Relaxed point defects in OsSSe (R3)

Each is one defect in a periodic cell, named by the atoms that it adds and removes. Nearby atoms may have rearranged, and its site needn't be the most stable one. Unless it was free, the lattice is the bulk crystal's, which may come from another functional.

One Os vacancy (Os15S16Se16, charge +4, atomic moments summing to 1.8 μB), loosely relaxed in r2SCAN:
47
Lattice="8.2163 -4.7437 3.3545 -8.2163 -4.7437 3.3545 0 -9.4873 -3.3545" pbc="T T T"
S -0.893 -12.409 -1.071
S -4.129 -11.875 -0.507
S 4.082 -11.861 -0.468
S 0.181 -4.844 -0.501
Os -4.18 -14.181 -0.007
Os 4.056 -14.212 0.006
Os -2.06 -10.798 -0.036
Os 6.15 -10.739 0.023
Os -6.079 -10.637 -0.005
Os 2.125 -10.643 -0.005
Os -0.079 -7.028 0.001
Os 2.035 -3.646 0.003
Se 0.018 -9.488 0.496
Se 5.034 -8.938 1.203
Se -2.069 -14.167 1.28
Se 6.164 -14.17 1.251
Se -7.129 -12.474 1.269
Se 1.129 -12.489 1.303
Se -3.122 -8.929 1.265
Se 2.052 -7.044 1.268
Se -3.068 -5.354 1.317
Se 0.979 -1.834 1.256
S -5.208 -13.595 2.045
S -5.031 -10.038 2.038
S 3.05 -13.604 2.054
S -2.081 -11.94 2.066
S 6.127 -11.924 2.068
S 3.131 -10.042 2.051
S -1.082 -6.485 2.058
S 2.04 -4.828 2.069
S -0.021 -9.457 2.855
Os -4.103 -11.857 3.274
Os 4.13 -11.823 3.281
Os 2.044 -8.395 3.341
Os -1.979 -8.257 3.346
Os -0.003 -4.744 3.266
Os -0.057 -11.799 3.353
Se -0.01 -14.219 3.882
Se -4.092 -7.128 3.876
Se 4.027 -7.11 3.853
Se 2.062 -11.781 4.624
Se -3.007 -10.103 4.627
Se 0.96 -6.587 4.649
S -1.031 -11.136 5.31
S 2.023 -9.572 5.411
S -0.976 -7.671 5.415
Os -0.007 -9.501 6.62

One Os vacancy (Os15S16Se16, charge +3, atomic moments summing to 0.9 μB), loosely relaxed in r2SCAN:
47
Lattice="8.2163 -4.7437 3.3545 -8.2163 -4.7437 3.3545 0 -9.4873 -3.3545" pbc="T T T"
S -0.899 -12.415 -1.102
S -4.13 -11.875 -0.518
S 4.09 -11.864 -0.465
S 0.127 -4.808 -0.488
Os -4.178 -14.187 -0.007
Os 4.048 -14.203 0.008
Os -2.06 -10.799 -0.038
Os 6.152 -10.737 0.027
Os -6.081 -10.638 -0.003
Os 2.131 -10.64 -0.005
Os -0.066 -7.034 0.003
Os 2.047 -3.649 -0.001
Se 0.013 -9.486 0.493
Se 6.161 -14.176 1.249
Se 5.033 -8.933 1.215
Se -2.066 -14.166 1.279
Se -7.13 -12.473 1.27
Se 1.123 -12.483 1.3
Se -3.119 -8.934 1.263
Se 2.054 -7.042 1.266
Se -3.06 -5.348 1.311
Se 0.984 -1.838 1.253
S -5.199 -13.593 2.045
S -5.041 -10.039 2.042
S 3.047 -13.606 2.051
S -2.08 -11.943 2.06
S 6.135 -11.921 2.07
S 3.124 -10.036 2.059
S -1.072 -6.493 2.057
S 2.041 -4.825 2.067
S -0.016 -9.464 2.854
Os -4.099 -11.853 3.275
Os 4.129 -11.826 3.282
Os 2.03 -8.386 3.343
Os -1.977 -8.26 3.346
Os 0 -4.74 3.268
Os -0.062 -11.8 3.353
Se -0.009 -14.219 3.899
Se -4.094 -7.13 3.876
Se 4.05 -7.13 3.853
Se 2.06 -11.785 4.623
Se -3.007 -10.101 4.633
Se 0.96 -6.583 4.645
S -1.033 -11.153 5.316
S 2.023 -9.566 5.408
S -0.977 -7.672 5.417
Os -0.004 -9.506 6.619

One Os vacancy (Os15S16Se16, charge +5, atomic moments summing to 0.9 μB), loosely relaxed in r2SCAN:
47
Lattice="8.2163 -4.7437 3.3545 -8.2163 -4.7437 3.3545 0 -9.4873 -3.3545" pbc="T T T"
S -0.881 -12.409 -1.046
S -4.126 -11.881 -0.497
S 4.078 -11.86 -0.468
S 0.212 -4.856 -0.5
Os -4.184 -14.183 -0.014
Os 4.061 -14.218 0.004
Os -2.057 -10.809 -0.04
Os 6.153 -10.73 0.032
Os -6.076 -10.638 -0.006
Os 2.131 -10.638 -0.006
Os -0.079 -7.014 -0.001
Os 2.028 -3.644 0.012
Se 0.025 -9.485 0.493
Se 5.013 -8.935 1.192
Se -2.073 -14.167 1.28
Se 6.166 -14.168 1.253
Se -7.128 -12.474 1.266
Se 1.137 -12.487 1.307
Se -3.119 -8.93 1.267
Se 2.054 -7.043 1.259
Se -3.064 -5.357 1.315
Se 0.979 -1.833 1.258
S -5.207 -13.594 2.038
S -5.022 -10.035 2.034
S 3.049 -13.601 2.054
S -2.077 -11.944 2.065
S 6.125 -11.926 2.068
S 3.123 -10.053 2.061
S -1.079 -6.486 2.063
S 2.038 -4.829 2.072
S -0.028 -9.453 2.848
Os -4.099 -11.86 3.269
Os 4.13 -11.827 3.282
Os 2.049 -8.412 3.328
Os -1.978 -8.255 3.347
Os -0.004 -4.744 3.271
Os -0.052 -11.799 3.357
Se -0.009 -14.215 3.873
Se -4.087 -7.127 3.878
Se 3.961 -7.081 3.854
Se 2.065 -11.784 4.63
Se -3.004 -10.106 4.623
Se 0.946 -6.589 4.657
S -1.022 -11.123 5.301
S 2.021 -9.579 5.407
S -0.979 -7.673 5.416
Os -0.007 -9.502 6.621

One Se vacancy (Os16S16Se15, charge +2), loosely relaxed in r2SCAN:
47
Lattice="8.2163 -4.7437 3.3545 -8.2163 -4.7437 3.3545 0 -9.4873 -3.3545" pbc="T T T"
Se 0.971 -11.287 -2.053
Se -2.03 -9.419 -2.058
Se 1.071 -7.75 -2.034
S 4.095 -11.856 -0.468
S -4.117 -11.845 -0.455
S -0.019 -4.74 -0.455
Os -4.172 -14.162 -0.004
Os 4.035 -14.155 -0.002
Os -2.139 -10.844 -0.008
Os 6.143 -10.756 -0.011
Os 2.245 -10.667 -0.006
Os -6.057 -10.642 0.003
Os -0.104 -6.955 0
Os 2.03 -3.655 -0.011
Os -1.965 -3.534 -0.005
Se -3.107 -8.958 1.243
Se 2.034 -7.057 1.241
Se -2.051 -14.179 1.273
Se 1.093 -12.447 1.257
Se 5.091 -8.935 1.271
Se -3.035 -5.352 1.29
S -1.07 -6.439 2.05
S -0.958 -17.154 2.078
S -5.148 -13.596 2.056
S 3.037 -13.591 2.059
S -2.116 -11.936 2.065
S 6.122 -11.899 2.074
S 3.173 -10.079 2.057
S -5.081 -10.041 2.076
S 2.027 -4.812 2.078
S -0.99 -2.96 2.078
S -0.008 -9.48 2.995
Os -4.103 -11.852 3.285
Os 4.116 -11.853 3.283
Os -0.073 -11.735 3.308
Os 1.978 -8.43 3.29
Os -1.915 -8.293 3.306
Os 0.009 -4.734 3.284
Se 0.007 -14.235 3.84
Se -4.108 -7.12 3.832
Se 4.113 -7.11 3.842
Se 2.052 -11.791 4.618
Se -3.02 -10.096 4.637
Se 0.983 -6.575 4.618
S -1.076 -11.223 5.414
S 2.027 -9.556 5.433
Os 0.011 -9.477 6.649

One Se vacancy (Os16S16Se15, charge +1, atomic moments summing to 0.9 μB), relaxed in r2SCAN:
47
Lattice="8.2163 -4.7437 3.3545 -8.2163 -4.7437 3.3545 0 -9.4873 -3.3545" pbc="T T T"
Se 0.975 -11.286 -2.051
Se -2.03 -9.422 -2.058
Se 1.068 -7.747 -2.035
S 4.088 -11.853 -0.465
S -4.114 -11.844 -0.453
S -0.014 -4.747 -0.451
Os -4.176 -14.166 -0.001
Os 4.031 -14.161 0.001
Os -2.134 -10.841 0.001
Os 6.146 -10.761 -0.01
Os 2.238 -10.657 0.008
Os -6.059 -10.638 0.007
Os -0.107 -6.964 0.012
Os 2.036 -3.653 -0.005
Os -1.962 -3.534 -0.002
Se -3.099 -8.953 1.248
Se 2.033 -7.062 1.249
Se -2.056 -14.181 1.274
Se 1.085 -12.442 1.266
Se 5.102 -8.936 1.269
Se -3.036 -5.348 1.29
S -5.151 -13.595 2.059
S 3.04 -13.592 2.061
S -2.112 -11.941 2.072
S 6.12 -11.9 2.075
S 3.177 -10.067 2.068
S -5.078 -10.041 2.079
S -1.076 -6.439 2.057
S 2.023 -4.809 2.082
S -0.988 -2.957 2.08
S -0.009 -9.482 2.866
Os -4.106 -11.852 3.287
Os 4.115 -11.854 3.286
Os -0.075 -11.794 3.325
Os 2.026 -8.404 3.305
Os -1.959 -8.265 3.317
Os 0.006 -4.732 3.288
Se 0.006 -14.24 3.841
Se -4.108 -7.116 3.833
Se 4.119 -7.112 3.841
Se 2.042 -11.792 4.616
Se -3.02 -10.085 4.633
Se 0.992 -6.579 4.617
S -1.066 -11.223 5.402
S 2.02 -9.551 5.419
S -0.96 -7.678 5.416
Os 0.007 -9.479 6.647

One interstitial Os atom (Os17S16Se16, charge +2), loosely relaxed in r2SCAN:
49
Lattice="8.2163 -4.7437 3.3545 -8.2163 -4.7437 3.3545 0 -9.4873 -3.3545" pbc="T T T"
S -4.121 -11.857 -0.474
S 4.148 -11.845 -0.508
S -0.002 -4.742 -0.445
Os 2.265 -10.604 -0.255
Os -2.091 -10.782 -0.051
Os -4.168 -14.177 -0.029
Os 4.025 -14.172 -0.014
Os 6.174 -10.754 -0.019
Os -6.067 -10.645 -0.01
Os -0.072 -7.051 -0.025
Os 2.039 -3.666 -0.017
Os -1.949 -3.507 0.002
Se -0.021 -9.475 0.161
Se -2.058 -14.184 1.248
Se 6.136 -14.167 1.23
Se -7.123 -12.449 1.241
Se 5.211 -8.876 1.218
Se 0.989 -1.85 1.192
Se 1.017 -12.686 1.34
Se -3.128 -8.966 1.256
Se -6.138 -7.097 1.303
Se 2.052 -7.056 1.257
Se -3.008 -5.363 1.26
Se 5.147 -5.345 1.27
S -5.139 -13.571 1.974
S -2.102 -11.927 2.047
Os 1.163 -10.364 1.954
S -1.092 -6.5 2.013
S 2.018 -4.832 2.045
S -1.002 -17.141 2.105
S 3.075 -13.615 2.058
S 6.145 -11.923 2.054
S -5.075 -10.07 2.055
S 3.335 -10.037 2.077
S 7.12 -6.474 2.13
S -6.157 -4.81 2.1
S -0.989 -2.957 2.071
Os -4.099 -11.853 3.257
Os 4.13 -11.879 3.263
Os -0.011 -4.788 3.252
S -0.165 -9.395 3.371
Os 2.056 -8.392 3.398
Os -2.036 -8.244 3.35
Os -0.108 -11.849 3.464
Se -4.114 -7.117 3.812
Se 4.125 -7.101 3.842
Se 0.018 -14.29 3.88
Se 0.972 -6.581 4.627
Os 0 -9.489 6.632

One interstitial Os atom (Os17S16Se16, charge +4), loosely relaxed in r2SCAN:
49
Lattice="8.2163 -4.7437 3.3545 -8.2163 -4.7437 3.3545 0 -9.4873 -3.3545" pbc="T T T"
Se 1.129 -7.691 -2.01
S 4.086 -11.86 -0.476
S -4.085 -11.829 -0.453
S -0.015 -4.741 -0.437
Os -4.155 -14.181 0.028
Os 4.052 -14.185 -0.007
Os -2.061 -10.761 -0.006
Os 6.133 -10.78 0.014
Os -6.055 -10.657 0.021
Os 2.134 -10.644 0.009
Os -0.064 -7.06 -0.007
Os 2.032 -3.685 0.002
Os -1.992 -3.538 0.025
Se 0.008 -9.505 0.398
Se 1.152 -12.551 1.185
Se 0.98 -16.014 1.273
Se -2.046 -14.216 1.256
Se 6.118 -14.119 1.322
Se 5.074 -8.962 1.291
Se -3.128 -8.946 1.266
Se 2.072 -7.041 1.251
Se -3.041 -5.381 1.278
Se 0.987 -1.851 1.281
S 3.066 -13.631 2.032
S -2.138 -11.953 2.002
S -1.111 -6.443 2.031
S -0.997 -17.115 2.09
S -5.161 -13.612 2.086
S 6.141 -11.92 2.074
S -5.044 -10.079 2.08
S 3.155 -10.047 2.067
S 2.038 -4.819 2.059
S -0.966 -2.941 2.074
S 6.996 -6.434 2.297
S -6.074 -4.507 2.26
S -0.035 -9.159 2.688
Os -0.124 -12.172 3.101
Os 0.002 -18.898 3.348
Os -4.075 -11.865 3.296
Os 4.129 -11.881 3.267
Os 0.009 -4.758 3.253
Os 2.032 -8.331 3.378
Os -1.988 -8.232 3.355
Se -0.001 -14.406 3.875
Se -4.131 -7.129 3.875
Se 4.131 -7.102 3.884
Os 0.573 -10.313 4.445
Se 2.067 -12.144 4.489
Se -3.044 -10.077 4.628

One interstitial Os atom (Os17S16Se16, charge +3, atomic moments summing to 1 μB), loosely relaxed in r2SCAN:
49
Lattice="8.2163 -4.7437 3.3545 -8.2163 -4.7437 3.3545 0 -9.4873 -3.3545" pbc="T T T"
S -4.119 -11.857 -0.477
S 4.158 -11.848 -0.516
S -0.005 -4.736 -0.445
Os 2.246 -10.617 -0.248
Os -4.169 -14.176 -0.021
Os 4.025 -14.168 -0.013
Os -2.081 -10.781 -0.04
Os -6.062 -10.645 -0.012
Os -0.074 -7.044 -0.032
Os 2.043 -3.67 -0.017
Os -1.953 -3.507 -0.003
Se -0.024 -9.465 0.165
Se 6.136 -14.165 1.231
Se -7.124 -12.449 1.242
Se 5.215 -8.879 1.213
Se 0.981 -1.858 1.188
Se -2.06 -14.183 1.251
Se 1.035 -12.698 1.33
Se -3.134 -8.967 1.26
Se -6.133 -7.095 1.308
Se 2.053 -7.049 1.256
Se -3.009 -5.361 1.263
Se 5.142 -5.348 1.269
S -5.146 -13.573 1.979
S -2.101 -11.933 2.047
Os 1.166 -10.35 1.965
S -1.094 -6.497 2.012
S 2.014 -4.835 2.045
S -0.996 -17.138 2.101
S 3.081 -13.616 2.057
S 6.142 -11.928 2.051
S -5.074 -10.071 2.054
S 3.347 -10.045 2.063
S 7.117 -6.474 2.128
S -6.155 -4.813 2.11
S -0.99 -2.955 2.069
Os -2.035 -15.506 3.333
Os -4.102 -11.858 3.258
Os 4.128 -11.876 3.265
Os -0.017 -4.785 3.251
S -0.175 -9.378 3.369
Os 2.045 -8.405 3.39
Os -2.037 -8.243 3.354
Os -0.099 -11.844 3.464
Se -4.122 -7.117 3.821
Se 4.124 -7.104 3.842
Se 0.024 -14.289 3.882
Se 0.973 -6.575 4.626
Os 0.003 -9.484 6.627

One interstitial Os atom (Os17S16Se16, charge +1, atomic moments summing to 0.9 μB), loosely relaxed in r2SCAN:
49
Lattice="8.2163 -4.7437 3.3545 -8.2163 -4.7437 3.3545 0 -9.4873 -3.3545" pbc="T T T"
S -4.114 -11.855 -0.469
S 4.143 -11.841 -0.504
S -0.001 -4.74 -0.438
Os 2.266 -10.588 -0.273
Os -2.092 -10.782 -0.05
Os -4.166 -14.173 -0.032
Os 4.026 -14.168 -0.017
Os 6.174 -10.756 -0.017
Os -6.067 -10.649 -0.01
Os -0.075 -7.042 -0.028
Os 2.042 -3.667 -0.014
Os -1.953 -3.508 0.005
Se -0.025 -9.465 0.137
Se -2.061 -14.19 1.248
Se 6.135 -14.175 1.226
Se -7.132 -12.442 1.233
Se 5.203 -8.881 1.223
Se 1 -1.845 1.184
Se -3.118 -8.966 1.254
Se -6.144 -7.107 1.299
Se 2.05 -7.063 1.259
Se -3.008 -5.364 1.262
Se 5.148 -5.345 1.272
Se 0.995 -12.675 1.365
Os 1.153 -10.372 1.916
S -5.133 -13.567 1.968
S -1.083 -6.505 2.018
S -1.007 -17.148 2.101
S 3.089 -13.622 2.065
S -2.096 -11.92 2.056
S 6.144 -11.915 2.056
S -5.08 -10.077 2.057
S 3.314 -10.043 2.11
S 7.121 -6.476 2.131
S -6.158 -4.803 2.092
S 2.017 -4.825 2.05
S -0.99 -2.959 2.073
Os -4.103 -11.854 3.256
Os 4.144 -11.883 3.271
S -0.152 -9.407 3.349
Os -0.011 -4.784 3.256
Os 2.071 -8.377 3.406
Os -2.035 -8.247 3.353
Os -0.117 -11.874 3.486
Se -4.111 -7.118 3.81
Se 4.129 -7.097 3.842
Se 0.015 -14.295 3.875
Se 0.977 -6.575 4.623
Os -0.001 -9.488 6.626

One interstitial Se atom (Os16S16Se17, charge +2), loosely relaxed in r2SCAN:
49
Lattice="8.2163 -4.7437 3.3545 -8.2163 -4.7437 3.3545 0 -9.4873 -3.3545" pbc="T T T"
Se -2.02 -9.383 -2.065
Se 1.081 -7.685 -2.054
Se 1.001 -11.31 -2.035
S -0.936 -12.413 -1.271
S 2.918 -8.901 -1.257
S -2.048 -7.136 -1.234
S -4.209 -11.784 -0.663
S 4.113 -11.822 -0.4
S 0.025 -4.718 -0.433
Os 4.073 -14.123 0.043
Os -2.072 -10.736 -0.033
Os -6.072 -10.61 0.013
Os -0.041 -7.041 0.035
Os -1.929 -3.5 0.029
Os 6.19 -10.753 0.064
Os 2.122 -10.624 0.052
Os 2.086 -3.623 0.057
Se 0.03 -9.459 0.529
Se 1.027 -16.031 1.296
Se -1.952 -14.467 1.25
S -3.013 -12.476 1.329
Se -3.111 -8.855 1.262
Se 5.122 -8.929 1.29
Se -6.056 -7.048 1.34
Se 2.059 -7.019 1.306
Se -2.995 -5.323 1.3
Se 1.124 -12.464 1.355
Se 5.183 -5.27 1.375
S -0.93 -17.167 2.125
S 3.059 -13.548 2.082
S -5.077 -10.012 2.095
S 3.172 -10.017 2.101
S -1.037 -6.455 2.068
S -6.161 -4.779 2.104
S 2.063 -4.772 2.107
S 7.233 -6.469 2.158
Se -1.816 -11.132 2.517
S 0.125 -9.367 3.001
Os -4.13 -11.851 3.294
Os 4.153 -11.809 3.31
Os -4.21 -4.718 3.335
Os 0.061 -4.724 3.312
Os 2.09 -8.335 3.369
Os -1.945 -8.216 3.413
Os 0.099 -11.784 3.512
Se 4.165 -7.071 3.777
Se 0.048 -14.203 3.921
Se -4.087 -7.111 3.894
Os 0.032 -9.471 6.676

One interstitial Se atom (Os16S16Se17, charge +4), loosely relaxed in r2SCAN:
49
Lattice="8.2163 -4.7437 3.3545 -8.2163 -4.7437 3.3545 0 -9.4873 -3.3545" pbc="T T T"
Se -2.019 -9.386 -2.054
Se 1.073 -7.68 -2.053
Se 0.999 -11.315 -2.032
S -0.936 -12.417 -1.278
S 2.897 -8.888 -1.237
S -2.047 -7.144 -1.227
S -4.237 -11.738 -0.64
S 4.114 -11.826 -0.399
S 0.021 -4.715 -0.43
Os -4.16 -14.115 0.045
Os -2.095 -10.772 -0.02
Os -6.092 -10.594 0.018
Os -0.037 -7.048 0.033
Os 2.09 -3.613 0.05
Os -1.942 -3.495 0.027
Os 4.066 -14.135 0.053
Os 6.176 -10.778 0.055
Os 2.126 -10.628 0.052
Se 0.045 -9.456 0.523
Se -3.129 -8.853 1.242
Se 1.023 -16.041 1.296
Se -1.885 -14.483 1.296
S -3.006 -12.553 1.288
Se 1.121 -12.467 1.347
Se 5.12 -8.94 1.279
Se -6.056 -7.034 1.342
Se 2.069 -7.005 1.313
Se -2.981 -5.318 1.311
Se 5.17 -5.28 1.391
S -0.921 -17.193 2.111
S 3.042 -13.538 2.088
S -5.077 -10.001 2.084
S 3.185 -10.011 2.093
S -1.039 -6.461 2.06
S -6.173 -4.796 2.093
S 2.072 -4.772 2.106
S 7.221 -6.472 2.158
Se -1.832 -11.034 2.547
S 0.141 -9.369 2.956
Os -4.118 -11.875 3.231
Os 4.146 -11.804 3.309
Os 0.052 -4.74 3.303
Os 2.116 -8.333 3.379
Os -1.94 -8.248 3.386
Os 0.071 -11.781 3.499
Se 4.165 -7.079 3.791
Se 0.038 -14.196 3.941
Se -4.076 -7.109 3.891
Os 0.043 -9.476 6.679

One interstitial Se atom (Os16S16Se17, charge +6), loosely relaxed in r2SCAN:
49
Lattice="8.2163 -4.7437 3.3545 -8.2163 -4.7437 3.3545 0 -9.4873 -3.3545" pbc="T T T"
S -4.168 -11.857 -0.514
S 4.089 -11.856 -0.526
S -0.024 -4.716 -0.501
Os -2.11 -10.782 -0.098
Os 2.102 -10.63 -0.062
Os -0.087 -7.038 -0.112
Os -4.173 -14.172 -0.013
Se -0.206 -9.397 0.015
Os 2.022 -3.639 -0.045
Os -1.991 -3.539 -0.022
Se 6.103 -14.136 1.134
Se -2.051 -14.133 1.233
Se 1.122 -12.621 1.2
Se -7.123 -12.44 1.174
Se 5.111 -8.887 1.204
Se 2.042 -7.017 1.209
Se 5.078 -5.36 1.244
Se 0.941 -1.847 1.188
Se -3.142 -8.972 1.269
Se -2.994 -5.393 1.273
Se 0.863 -9.973 1.944
S -5.196 -13.577 1.996
S 3.069 -13.602 2.025
S -2.102 -11.904 1.991
S 6.122 -11.898 1.995
S 3.376 -10.079 2.044
S -5.091 -10.043 2.017
S -1.083 -6.502 1.994
S 1.993 -4.826 2.008
S -1.008 -2.954 2.025
S -1.047 -16.996 2.081
S 7.018 -6.583 2.063
S -6.058 -4.842 2.064
Os 4.152 -11.878 3.247
Os -4.128 -11.849 3.231
Os -0.007 -4.759 3.22
Os -2.083 -15.441 3.327
Os 2.126 -15.362 3.295
Os -0.04 -11.736 3.321
Os 2.05 -8.408 3.333
Os 4.001 -4.692 3.305
Os -2.052 -8.247 3.426
Se 0.001 -14.225 3.835
Se -4.165 -7.086 3.831
Se 4.109 -7.11 3.838
S -0.199 -9.402 3.991
Se 2.093 -11.828 4.598
Se 0.988 -6.523 4.576
Os -0.024 -9.471 6.365

One interstitial Se atom (Os16S16Se17, charge +3, atomic moments summing to 0.9 μB), loosely relaxed in r2SCAN:
49
Lattice="8.2163 -4.7437 3.3545 -8.2163 -4.7437 3.3545 0 -9.4873 -3.3545" pbc="T T T"
Se -2.02 -9.385 -2.059
Se 1.079 -7.679 -2.053
Se 1 -11.312 -2.034
S -0.935 -12.416 -1.276
S 2.904 -8.894 -1.244
S -2.048 -7.141 -1.227
S -4.225 -11.753 -0.656
S 4.115 -11.824 -0.399
S 0.021 -4.715 -0.43
Os -4.183 -14.153 0.01
Os 4.071 -14.13 0.045
Os -2.081 -10.756 -0.027
Os -6.083 -10.597 0.012
Os -0.04 -7.044 0.034
Os -1.938 -3.494 0.027
Os 6.183 -10.766 0.064
Os 2.123 -10.627 0.052
Os 2.087 -3.62 0.055
Se 0.037 -9.457 0.53
Se 1.025 -16.036 1.295
Se -1.913 -14.479 1.276
S -3.022 -12.526 1.3
Se -3.118 -8.856 1.254
Se 5.12 -8.936 1.284
Se -6.056 -7.042 1.343
Se 2.064 -7.013 1.31
Se -2.984 -5.319 1.305
Se 1.127 -12.466 1.353
Se 5.181 -5.275 1.377
S -0.926 -17.179 2.119
S 3.055 -13.54 2.084
S -5.076 -10.006 2.089
S 3.178 -10.014 2.098
S -1.034 -6.456 2.066
S -6.168 -4.786 2.1
S 2.068 -4.772 2.106
S 7.228 -6.468 2.156
Se -1.824 -11.101 2.52
S 0.127 -9.37 2.982
Os -4.126 -11.866 3.263
Os 4.15 -11.805 3.313
Os 0.06 -4.728 3.31
Os 2.102 -8.337 3.375
Os -1.944 -8.226 3.401
Os 0.086 -11.786 3.506
Se 4.163 -7.074 3.78
Se 0.043 -14.201 3.933
Se -4.083 -7.107 3.894
Os 0.038 -9.471 6.681

One interstitial Se atom (Os16S16Se17, charge +5, atomic moments summing to 0.9 μB), loosely relaxed in r2SCAN:
49
Lattice="8.2163 -4.7437 3.3545 -8.2163 -4.7437 3.3545 0 -9.4873 -3.3545" pbc="T T T"
Se 1.073 -7.678 -2.056
Se 1 -11.317 -2.029
Se -2.021 -9.38 -2.045
S -0.931 -12.417 -1.277
S 2.897 -8.882 -1.243
S -2.046 -7.147 -1.228
S -4.244 -11.741 -0.636
S 4.119 -11.83 -0.408
S 0.023 -4.717 -0.434
Os -2.104 -10.777 0.006
Os 6.179 -10.784 0.049
Os -6.101 -10.592 0.012
Os 2.133 -10.627 0.041
Os -0.039 -7.051 0.031
Os 2.086 -3.618 0.048
Os -1.936 -3.496 0.032
Os -4.149 -14.118 0.052
Os 4.057 -14.135 0.058
Se 0.055 -9.453 0.515
Se -3.177 -8.853 1.215
Se 1.02 -16.047 1.291
Se -1.865 -14.452 1.319
S -3.006 -12.55 1.289
Se 1.114 -12.457 1.342
Se 5.128 -8.942 1.276
Se -6.062 -7.036 1.338
Se 2.073 -7.003 1.312
Se -2.979 -5.321 1.314
Se 5.171 -5.308 1.438
S -0.915 -17.203 2.107
S 3.028 -13.532 2.085
S -5.094 -10.001 2.079
S 3.194 -10.002 2.081
S -1.046 -6.473 2.05
S -6.168 -4.801 2.097
S 2.067 -4.773 2.105
S 7.233 -6.478 2.17
Se -1.857 -10.927 2.562
S 0.184 -9.385 2.942
Os -4.097 -11.861 3.223
Os 4.143 -11.794 3.301
Os 0.045 -4.746 3.306
Os -1.938 -8.352 3.356
Os 2.125 -8.331 3.38
Os 0.066 -11.746 3.502
Se 4.171 -7.084 3.802
Se 0.035 -14.184 3.941
Se -4.076 -7.122 3.9
Os 0.039 -9.479 6.684

One interstitial S atom (Os16S17Se16, charge +2), loosely relaxed in r2SCAN:
49
Lattice="8.2163 -4.7437 3.3545 -8.2163 -4.7437 3.3545 0 -9.4873 -3.3545" pbc="T T T"
Se -2.026 -9.38 -2.064
Se 1.086 -7.685 -2.051
Se 1.001 -11.307 -2.039
S -0.933 -12.404 -1.276
S 2.942 -8.89 -1.268
S -2.052 -7.133 -1.234
S -4.203 -11.802 -0.633
S 4.111 -11.824 -0.411
S 0.018 -4.716 -0.438
Os -4.206 -14.198 -0.013
Os 4.067 -14.132 0.042
Os -2.061 -10.721 -0.034
Os -6.072 -10.609 0.013
Os 2.128 -10.621 0.047
Os -0.041 -7.041 0.032
Os 2.075 -3.621 0.044
Os -1.937 -3.498 0.029
Os 6.183 -10.751 0.055
Se 0.026 -9.464 0.534
Se -1.972 -14.454 1.243
Se 1.021 -16.032 1.293
Se 1.116 -12.458 1.344
Se -3.103 -8.874 1.278
Se 5.12 -8.93 1.295
Se -6.074 -7.037 1.329
Se 2.062 -7.017 1.304
Se -2.999 -5.325 1.301
S -2.911 -12.402 1.389
Se 5.197 -5.27 1.365
S -0.931 -17.164 2.121
S 3.053 -13.55 2.081
S -5.069 -10.009 2.092
S 3.167 -10.022 2.1
S -1.04 -6.452 2.065
S -6.166 -4.775 2.103
S 2.062 -4.772 2.098
S 7.212 -6.457 2.158
S -1.807 -11.219 2.557
S 0.091 -9.376 2.982
Os -4.103 -11.837 3.299
Os 4.15 -11.814 3.313
Os 0.057 -4.721 3.309
Os 2.081 -8.342 3.365
Os -1.947 -8.217 3.407
Os 0.053 -11.769 3.491
Se 4.152 -7.08 3.799
Se 0.041 -14.203 3.915
Se -4.093 -7.113 3.889
Os 0.028 -9.468 6.679

One interstitial S atom (Os16S17Se16, charge +4), loosely relaxed in r2SCAN:
49
Lattice="8.2163 -4.7437 3.3545 -8.2163 -4.7437 3.3545 0 -9.4873 -3.3545" pbc="T T T"
Se 1.048 -7.691 -2.035
S 3.05 -8.878 -1.251
S 4.084 -11.872 -0.475
S -4.057 -11.792 -0.449
S -0.039 -4.755 -0.447
Os 4.024 -14.206 -0.009
Os -2.046 -10.757 -0.024
Os 6.148 -10.769 0.001
Os 2.118 -10.651 -0.018
Os -6.098 -10.64 -0.005
Os -0.083 -7.07 -0.001
Os 2.021 -3.704 0.015
Os -2.023 -3.555 0.01
Os -4.124 -14.198 0.069
Se 0.005 -9.496 0.392
Se 0.968 -1.872 1.243
Se -2.012 -14.19 1.288
Se 6.14 -14.165 1.261
Se 1.082 -12.474 1.269
Se -3.132 -8.971 1.252
Se 5.062 -8.984 1.277
Se -6.04 -7.404 1.252
Se 2.042 -7.066 1.264
Se -3.027 -5.396 1.293
Se 5.143 -5.35 1.266
S 3.023 -13.613 2.019
S -2.114 -11.95 2.046
S 3.13 -10.083 2.034
S -1.106 -6.47 2.041
S 6.141 -11.933 2.056
S -5.075 -10.111 2.07
S 6.974 -6.555 2.076
S 2.016 -4.821 2.09
S -0.976 -2.944 2.053
S -5.968 -4.084 2.499
S -0.171 -9.416 2.677
Os -4.108 -11.888 3.284
Os 4.118 -11.894 3.258
Os 1.976 -8.443 3.327
Os -2.02 -8.266 3.327
Os -0.005 -4.74 3.266
Os -0.097 -11.779 3.355
Se -0.015 -14.258 3.846
Se -4.114 -7.131 3.893
Se 4.107 -7.13 3.852
S 1.087 -10.191 4.616
Se 0.948 -6.541 4.587
S -0.998 -7.667 5.393
Os -0.009 -9.534 6.539
